Relaxed structures from a DFT study of RuCp2 adsorbed on β-Si3N4(0001) with 6.0 F and 6.0 NH per nm²

They can include metastable forms and reference structures, such as a clean host or a free molecule. Learned potentials proposed many of the starting structures, and made any amorphous part.

A slab (C10F9H37N60RuSi45), relaxed in r2SCAN+rVV10 with the first 60 atoms held:
162
Lattice="13.1581 0 0 -6.5791 11.3953 0 0 0 29" pbc="T T F"
H 10.907 0.976 5
H 6.859 1.361 5
H 1.971 1.461 5
H 4.328 4.775 5
H 0.28 5.159 5
H 8.55 5.26 5
H -2.251 8.573 5
H 6.859 8.957 5
H 1.971 9.058 5
H 4.546 1.866 5.36
H -0.657 2.727 5.36
H 9.268 3.005 5.359
H -2.033 5.664 5.36
H 5.922 6.525 5.36
H 2.689 6.803 5.359
H 4.546 9.463 5.36
H -0.657 10.323 5.36
H -3.89 10.602 5.359
N 8.772 0 6.197
Si 10.487 0.212 6.197
Si 7.731 1.379 6.197
Si 1.52 2.207 6.197
N -0.203 2.392 6.197
N 4.609 2.426 6.197
N 8.752 2.779 6.197
N 2.193 3.798 6.197
Si 3.908 4.011 6.197
Si 1.152 5.177 6.197
Si 8.099 6.006 6.197
N -1.97 6.225 6.197
N 6.376 6.191 6.197
N 2.173 6.577 6.197
N -4.386 7.597 6.197
Si -2.672 7.809 6.197
Si 7.731 8.975 6.197
Si 1.52 9.804 6.197
N -0.203 9.989 6.197
N 4.609 10.023 6.197
N -4.406 10.375 6.197
N 4.386 0 7.649
N 10.985 1.02 7.649
N 1.97 1.372 7.649
N 6.782 1.406 7.649
Si 5.059 1.591 7.649
Si -1.152 2.42 7.649
Si 9.251 3.586 7.649
N -2.193 3.799 7.649
N 4.406 4.818 7.649
N 0.203 5.205 7.649
N 8.549 5.171 7.649
Si -1.52 5.389 7.649
Si 5.427 6.218 7.649
Si 2.672 7.384 7.649
N 4.386 7.597 7.649
N -2.173 8.617 7.649
N 1.97 8.969 7.649
N 6.782 9.003 7.649
Si 5.059 9.188 7.649
Si -1.152 10.017 7.649
Si -3.908 11.183 7.649
N 8.773 0 9.104
Si 10.489 0.201 9.093
Si 7.739 1.385 9.092
Si 1.509 2.212 9.092
N -0.219 2.386 9.104
N 4.621 2.417 9.102
N 8.756 2.793 9.104
N 2.193 3.799 9.103
Si 3.909 4.002 9.092
Si 1.16 5.184 9.093
Si 8.088 6.01 9.091
N -1.957 6.215 9.104
N 6.36 6.185 9.108
N 2.178 6.593 9.107
N -4.387 7.598 9.103
Si -2.67 7.798 9.091
Si 7.738 8.982 9.092
Si 1.511 9.807 9.093
N -0.218 9.984 9.103
N 4.622 10.012 9.105
N -4.405 10.392 9.103
N 10.951 1.026 10.538
N 1.993 1.4 10.536
N 6.792 1.374 10.535
N 4.369 4.827 10.538
N 0.213 5.165 10.536
N 8.58 5.199 10.53
N -2.209 8.625 10.534
N 1.994 8.997 10.538
N 6.793 8.968 10.537
Si 5.076 1.587 10.566
Si -1.162 2.405 10.572
Si 9.245 3.602 10.569
Si -1.502 5.386 10.57
Si 5.42 6.202 10.58
Si 2.664 7.401 10.575
Si 5.076 9.186 10.575
Si -1.166 10.005 10.566
Si -3.915 11.201 10.567
N 4.384 0.001 10.664
N -2.193 3.798 10.674
N 4.388 7.596 10.68
N -0.142 2.351 11.947
N 4.606 2.492 11.94
N 8.685 2.747 11.944
N -1.962 6.3 11.945
N 2.102 6.547 11.95
N -0.149 9.959 11.94
N 4.606 10.095 11.949
N -4.466 10.342 11.942
Si 10.461 0.229 11.982
Si 7.725 1.353 11.981
Si 1.545 2.218 11.981
Si 3.884 4.022 11.978
Si 1.147 5.152 11.982
Si 8.133 6.016 11.974
N 6.445 6.137 11.954
Si -2.69 7.828 11.98
Si 7.731 8.95 11.978
Si 1.536 9.82 11.979
N 8.769 0.003 12.133
N 2.191 3.799 12.134
N -4.383 7.598 12.133
H 4.633 1.969 12.807
H -0.609 2.59 12.813
H 9.136 3.022 12.808
H -1.942 5.775 12.81
H 5.994 6.34 12.842
H 2.472 6.885 12.831
H 4.575 9.558 12.81
H -0.615 10.184 12.809
H -4.027 10.627 12.808
F 8.659 5.194 13.237
F 10.92 1.074 13.255
F 6.766 1.337 13.255
F 2.045 1.4 13.256
F 4.358 4.842 13.257
F 0.193 5.128 13.26
F -2.234 8.668 13.256
F 6.782 8.938 13.255
F 2.009 9.002 13.259
H 4.487 7.503 13.606
C 4.248 7.643 14.65
H 6.692 4.661 14.78
H 2.877 5.922 15.094
H 5.39 9.497 15.19
H 8.127 6.894 15.293
C 3.38 6.816 15.43
C 4.713 8.71 15.482
C 6.736 5.189 15.72
C 7.495 6.369 15.993
Ru 5.377 6.798 16.291
C 3.317 7.368 16.745
C 4.139 8.534 16.777
C 6.049 4.82 16.916
H 5.394 3.971 17.032
C 7.277 6.727 17.359
H 2.749 6.969 17.571
H 4.302 9.171 17.632
C 6.384 5.769 17.929
H 7.711 7.573 17.869
H 6.025 5.765 18.947

A slab (C10F9H37N60RuSi45), relaxed in r2SCAN+rVV10 with the first 60 atoms held:
162
Lattice="13.1581 0 0 -6.5791 11.3953 0 0 0 29" pbc="T T F"
H 10.907 0.976 5
H 6.859 1.361 5
H 1.971 1.461 5
H 4.328 4.775 5
H 0.28 5.159 5
H 8.55 5.26 5
H -2.251 8.573 5
H 6.859 8.957 5
H 1.971 9.058 5
H 4.546 1.866 5.36
H -0.657 2.727 5.36
H 9.268 3.005 5.359
H -2.033 5.664 5.36
H 5.922 6.525 5.36
H 2.689 6.803 5.359
H 4.546 9.463 5.36
H -0.657 10.323 5.36
H -3.89 10.602 5.359
N 8.772 0 6.197
Si 10.487 0.212 6.197
Si 7.731 1.379 6.197
Si 1.52 2.207 6.197
N -0.203 2.392 6.197
N 4.609 2.426 6.197
N 8.752 2.779 6.197
N 2.193 3.798 6.197
Si 3.908 4.011 6.197
Si 1.152 5.177 6.197
Si 8.099 6.006 6.197
N -1.97 6.225 6.197
N 6.376 6.191 6.197
N 2.173 6.577 6.197
N -4.386 7.597 6.197
Si -2.672 7.809 6.197
Si 7.731 8.975 6.197
Si 1.52 9.804 6.197
N -0.203 9.989 6.197
N 4.609 10.023 6.197
N -4.406 10.375 6.197
N 4.386 0 7.649
N 10.985 1.02 7.649
N 1.97 1.372 7.649
N 6.782 1.406 7.649
Si 5.059 1.591 7.649
Si -1.152 2.42 7.649
Si 9.251 3.586 7.649
N -2.193 3.799 7.649
N 4.406 4.818 7.649
N 0.203 5.205 7.649
N 8.549 5.171 7.649
Si -1.52 5.389 7.649
Si 5.427 6.218 7.649
Si 2.672 7.384 7.649
N 4.386 7.597 7.649
N -2.173 8.617 7.649
N 1.97 8.969 7.649
N 6.782 9.003 7.649
Si 5.059 9.188 7.649
Si -1.152 10.017 7.649
Si -3.908 11.183 7.649
N 8.772 0 9.103
Si 10.488 0.203 9.092
Si 7.739 1.386 9.093
Si 1.509 2.212 9.091
N -0.22 2.387 9.108
N 4.622 2.416 9.104
N 8.756 2.794 9.107
N 2.192 3.799 9.103
Si 3.909 4 9.092
Si 1.158 5.184 9.092
Si 8.09 6.009 9.093
N -1.957 6.213 9.106
N 6.361 6.186 9.103
N 2.175 6.593 9.103
N -4.386 7.597 9.104
Si -2.669 7.798 9.093
Si 7.739 8.982 9.092
Si 1.509 9.809 9.092
N -0.219 9.983 9.104
N 4.621 10.014 9.102
N -4.403 10.391 9.104
N 10.948 1.028 10.537
N 2.001 1.401 10.53
N 6.792 1.367 10.536
N 4.371 4.827 10.534
N 0.213 5.171 10.537
N 8.574 5.199 10.538
N -2.208 8.623 10.538
N 1.993 8.996 10.536
N 6.792 8.971 10.535
Si 5.077 1.588 10.57
Si -1.159 2.403 10.58
Si 9.243 3.603 10.575
Si -1.504 5.388 10.575
Si 5.414 6.206 10.566
Si 2.664 7.402 10.567
Si 5.076 9.184 10.566
Si -1.163 10.002 10.571
Si -3.914 11.199 10.569
N 4.386 -0.001 10.674
N -2.191 3.797 10.681
N 4.384 7.597 10.664
N 4.617 2.502 11.945
N 8.68 2.748 11.949
N 6.432 6.16 11.94
N 2.113 6.544 11.942
N -0.143 9.947 11.947
N 4.605 10.089 11.94
N -4.475 10.345 11.945
Si 10.461 0.223 11.977
Si 7.725 1.353 11.981
Si 1.555 2.219 11.975
N -0.134 2.337 11.955
Si 3.889 4.03 11.98
Si 1.152 5.152 11.979
Si 8.117 6.022 11.98
N -1.973 6.296 11.95
Si -2.697 7.827 11.983
Si 7.724 8.951 11.981
Si 1.544 9.814 11.98
N 8.768 0 12.132
N 2.196 3.8 12.131
N 8.769 7.6 12.133
H 4.637 1.977 12.81
H -0.586 2.536 12.843
H 9.052 3.085 12.83
H -2.003 5.761 12.811
H 5.965 6.389 12.809
H 2.552 6.829 12.809
H 4.634 9.567 12.807
H -0.61 10.183 12.814
H -4.025 10.621 12.809
F 2.084 1.4 13.238
F 10.933 1.042 13.256
F 6.772 1.331 13.26
F 4.346 4.87 13.256
F 0.202 5.137 13.255
F 8.593 5.204 13.258
F -2.238 8.672 13.255
F 6.765 8.934 13.255
F 2.044 8.997 13.256
H -2.096 3.683 13.627
H 0.097 0.818 14.661
C 10.832 3.803 14.676
H 9.368 2.145 15.071
H -1.088 5.577 15.267
C 9.919 3.001 15.431
H 1.566 2.929 15.491
C -1.805 4.818 15.538
C 0.091 1.25 15.649
C 0.869 2.365 16.091
Ru -1.252 2.847 16.294
H 5.196 11.359 16.735
C 12.467 0.792 16.752
C 9.884 3.518 16.762
C -2.389 4.636 16.827
C 0.567 2.593 17.469
H 9.293 3.128 17.576
H -2.194 5.24 17.699
C -0.396 1.619 17.877
H 0.995 3.362 18.093
H -0.828 1.524 18.861

A slab (C10F9H37N60RuSi45), relaxed in r2SCAN+rVV10 with the first 60 atoms held:
162
Lattice="13.1581 0 0 -6.5791 11.3953 0 0 0 29" pbc="T T F"
H 10.907 0.976 5
H 6.859 1.361 5
H 1.971 1.461 5
H 4.328 4.775 5
H 0.28 5.159 5
H 8.55 5.26 5
H -2.251 8.573 5
H 6.859 8.957 5
H 1.971 9.058 5
H 4.546 1.866 5.36
H -0.657 2.727 5.36
H 9.268 3.005 5.359
H -2.033 5.664 5.36
H 5.922 6.525 5.36
H 2.689 6.803 5.359
H 4.546 9.463 5.36
H -0.657 10.323 5.36
H -3.89 10.602 5.359
N 8.772 0 6.197
Si 10.487 0.212 6.197
Si 7.731 1.379 6.197
Si 1.52 2.207 6.197
N -0.203 2.392 6.197
N 4.609 2.426 6.197
N 8.752 2.779 6.197
N 2.193 3.798 6.197
Si 3.908 4.011 6.197
Si 1.152 5.177 6.197
Si 8.099 6.006 6.197
N -1.97 6.225 6.197
N 6.376 6.191 6.197
N 2.173 6.577 6.197
N -4.386 7.597 6.197
Si -2.672 7.809 6.197
Si 7.731 8.975 6.197
Si 1.52 9.804 6.197
N -0.203 9.989 6.197
N 4.609 10.023 6.197
N -4.406 10.375 6.197
N 4.386 0 7.649
N 10.985 1.02 7.649
N 1.97 1.372 7.649
N 6.782 1.406 7.649
Si 5.059 1.591 7.649
Si -1.152 2.42 7.649
Si 9.251 3.586 7.649
N -2.193 3.799 7.649
N 4.406 4.818 7.649
N 0.203 5.205 7.649
N 8.549 5.171 7.649
Si -1.52 5.389 7.649
Si 5.427 6.218 7.649
Si 2.672 7.384 7.649
N 4.386 7.597 7.649
N -2.173 8.617 7.649
N 1.97 8.969 7.649
N 6.782 9.003 7.649
Si 5.059 9.188 7.649
Si -1.152 10.017 7.649
Si -3.908 11.183 7.649
N 8.772 0 9.104
Si 10.488 0.202 9.092
Si 7.738 1.385 9.093
Si 1.511 2.21 9.092
N -0.217 2.386 9.102
N 4.621 2.415 9.107
N 8.755 2.793 9.103
N 2.193 3.798 9.104
Si 3.91 4 9.093
Si 1.161 5.184 9.092
Si 8.089 6.01 9.092
N -1.957 6.216 9.103
N 6.36 6.184 9.104
N 2.176 6.593 9.104
N -4.385 7.597 9.103
Si -2.669 7.8 9.092
Si 7.74 8.983 9.091
Si 1.509 9.808 9.093
N -0.22 9.984 9.105
N 4.62 10.013 9.104
N -4.403 10.392 9.108
N 10.952 1.028 10.535
N 1.995 1.399 10.538
N 6.795 1.372 10.538
N 4.366 4.829 10.536
N 0.216 5.171 10.536
N 8.574 5.197 10.534
N -2.208 8.625 10.537
N 1.992 8.995 10.538
N 6.791 8.962 10.53
Si 5.078 1.59 10.576
Si -1.163 2.407 10.566
Si 9.248 3.604 10.565
Si -1.5 5.387 10.567
Si 5.416 6.204 10.57
Si 2.664 7.401 10.571
Si 5.076 9.185 10.569
Si -1.161 10.004 10.574
Si -3.917 11.198 10.579
N 4.385 0 10.68
N -2.191 3.8 10.663
N 4.385 7.597 10.674
N -0.145 2.362 11.94
N 4.619 2.503 11.95
N 8.701 2.746 11.94
N 6.437 6.147 11.945
N -1.97 6.293 11.941
N 2.107 6.544 11.947
N -0.139 9.958 11.949
N 4.615 10.097 11.944
Si 10.468 0.23 11.981
Si 7.737 1.357 11.98
Si 1.541 2.222 11.979
Si 3.888 4.028 11.982
Si 1.149 5.15 11.981
Si 8.124 6.013 11.98
Si -2.693 7.822 11.979
Si 7.723 8.942 11.975
Si 1.547 9.818 11.982
N -4.485 10.342 11.954
N 8.777 0.002 12.133
N 2.194 3.799 12.134
N 8.771 7.594 12.133
H 4.722 2.013 12.832
H -0.612 2.599 12.807
H 9.128 3.039 12.809
H -1.939 5.771 12.809
H 5.972 6.388 12.811
H 2.548 6.829 12.813
H 4.628 9.569 12.808
H -0.587 10.261 12.807
H -4.087 10.633 12.842
F 6.75 8.902 13.239
F 10.934 1.068 13.256
F 2.012 1.399 13.257
F 6.793 1.358 13.259
F 4.344 4.867 13.259
F 0.19 5.127 13.256
F 8.624 5.198 13.256
F -2.227 8.647 13.256
F 2.049 8.998 13.255
H -2.321 11.351 13.594
C 4.512 0.092 14.635
H -5.879 10.825 14.891
H 3.631 2.101 15.113
H -0.945 9.609 15.138
H -4.581 8.471 15.182
C 4.196 1.238 15.431
C -1.322 10.573 15.444
C -5.395 10.471 15.788
C -4.71 9.226 15.943
Ru -3.308 10.861 16.291
C 4.739 1.024 16.734
C -1.187 11.151 16.742
C -5.335 11.164 17.035
H 0.819 0.739 17.241
C -4.228 9.152 17.285
H 4.663 1.704 17.568
H -0.682 10.702 17.583
H -3.67 8.334 17.714
C -4.616 10.349 17.96
H -4.401 10.595 18.989

A slab (C10F9H37N60RuSi45), relaxed in r2SCAN+rVV10 with the first 60 atoms held:
162
Lattice="13.1581 0 0 -6.5791 11.3953 0 0 0 29" pbc="T T F"
H 10.907 0.976 5
H 6.859 1.361 5
H 1.971 1.461 5
H 4.328 4.775 5
H 0.28 5.159 5
H 8.55 5.26 5
H -2.251 8.573 5
H 6.859 8.957 5
H 1.971 9.058 5
H 4.546 1.866 5.36
H -0.657 2.727 5.36
H 9.268 3.005 5.359
H -2.033 5.664 5.36
H 5.922 6.525 5.36
H 2.689 6.803 5.359
H 4.546 9.463 5.36
H -0.657 10.323 5.36
H -3.89 10.602 5.359
N 8.772 0 6.197
Si 10.487 0.212 6.197
Si 7.731 1.379 6.197
Si 1.52 2.207 6.197
N -0.203 2.392 6.197
N 4.609 2.426 6.197
N 8.752 2.779 6.197
N 2.193 3.798 6.197
Si 3.908 4.011 6.197
Si 1.152 5.177 6.197
Si 8.099 6.006 6.197
N -1.97 6.225 6.197
N 6.376 6.191 6.197
N 2.173 6.577 6.197
N -4.386 7.597 6.197
Si -2.672 7.809 6.197
Si 7.731 8.975 6.197
Si 1.52 9.804 6.197
N -0.203 9.989 6.197
N 4.609 10.023 6.197
N -4.406 10.375 6.197
N 4.386 0 7.649
N 10.985 1.02 7.649
N 1.97 1.372 7.649
N 6.782 1.406 7.649
Si 5.059 1.591 7.649
Si -1.152 2.42 7.649
Si 9.251 3.586 7.649
N -2.193 3.799 7.649
N 4.406 4.818 7.649
N 0.203 5.205 7.649
N 8.549 5.171 7.649
Si -1.52 5.389 7.649
Si 5.427 6.218 7.649
Si 2.672 7.384 7.649
N 4.386 7.597 7.649
N -2.173 8.617 7.649
N 1.97 8.969 7.649
N 6.782 9.003 7.649
Si 5.059 9.188 7.649
Si -1.152 10.017 7.649
Si -3.908 11.183 7.649
N 8.771 0.001 9.103
Si 10.488 0.202 9.092
Si 7.738 1.386 9.092
Si 1.51 2.211 9.093
N -0.218 2.387 9.103
N 4.622 2.415 9.105
N 8.754 2.795 9.103
N 2.193 3.798 9.104
Si 3.91 3.999 9.093
Si 1.16 5.184 9.092
Si 8.088 6.01 9.092
N -1.958 6.216 9.102
N 6.36 6.185 9.104
N 2.177 6.592 9.104
N -4.386 7.598 9.104
Si -2.67 7.8 9.092
Si 7.739 8.983 9.093
Si 1.509 9.808 9.09
N -0.22 9.984 9.108
N 4.622 10.013 9.104
N -4.402 10.392 9.107
N 10.949 1.029 10.535
N 1.993 1.4 10.538
N 6.793 1.372 10.537
N 4.372 4.825 10.538
N 0.213 5.173 10.535
N 8.572 5.198 10.536
N -2.209 8.625 10.538
N 2.001 8.996 10.53
N 6.793 8.964 10.537
Si 5.075 1.589 10.574
Si -1.166 2.408 10.566
Si 9.243 3.604 10.567
Si -1.503 5.386 10.566
Si 5.417 6.203 10.572
Si 2.666 7.4 10.569
Si 5.077 9.185 10.57
Si -1.16 10.001 10.579
Si -3.916 11.2 10.576
N 4.387 -0.001 10.68
N 10.963 3.8 10.664
N 4.387 7.596 10.674
N -0.149 2.363 11.94
N 4.604 2.497 11.948
N 8.694 2.745 11.941
N 6.438 6.15 11.947
N -1.973 6.291 11.941
N 2.107 6.545 11.944
N 4.616 10.098 11.945
Si 10.467 0.231 11.98
Si 7.731 1.353 11.979
Si 1.536 2.223 11.98
Si 3.882 4.027 11.982
Si 1.146 5.152 11.981
Si 8.124 6.017 11.981
Si -2.695 7.821 11.979
Si 7.726 8.95 11.983
Si 1.553 9.814 11.974
N -0.135 9.939 11.954
N -4.477 10.345 11.95
N 8.774 0 12.134
N 2.189 3.801 12.133
N -4.387 7.598 12.135
H 4.566 1.958 12.807
H -0.616 2.587 12.81
H 9.13 3.032 12.808
H -1.945 5.768 12.807
H 5.971 6.39 12.813
H 2.558 6.82 12.808
H 4.64 9.575 12.811
H -0.585 10.139 12.842
H -4.102 10.679 12.832
F 2.074 8.99 13.237
F 10.924 1.071 13.256
F 6.783 1.346 13.255
F 2.008 1.404 13.258
F 4.341 4.872 13.255
F 0.187 5.136 13.256
F 8.624 5.198 13.255
F -2.219 8.641 13.258
F 6.77 8.925 13.259
H -2.092 11.314 13.611
C 4.251 0.072 14.654
H 0.165 8.491 14.954
H 5.278 2.01 15.132
H 1.537 10.816 15.095
H -3.581 9.675 15.158
C 4.655 1.189 15.451
C -3.133 10.607 15.466
C 0.255 9.126 15.822
C 0.98 10.355 15.896
Ru -1.128 10.745 16.301
C 4.107 1.012 16.757
C -3.216 11.19 16.766
C -0.328 8.881 17.102
C 0.846 10.868 17.222
H -0.937 8.031 17.369
H 7.859 0.387 17.594
H 4.238 1.682 17.592
H -3.747 10.777 17.61
C 0.038 9.956 17.968
H -0.246 10.062 19.003
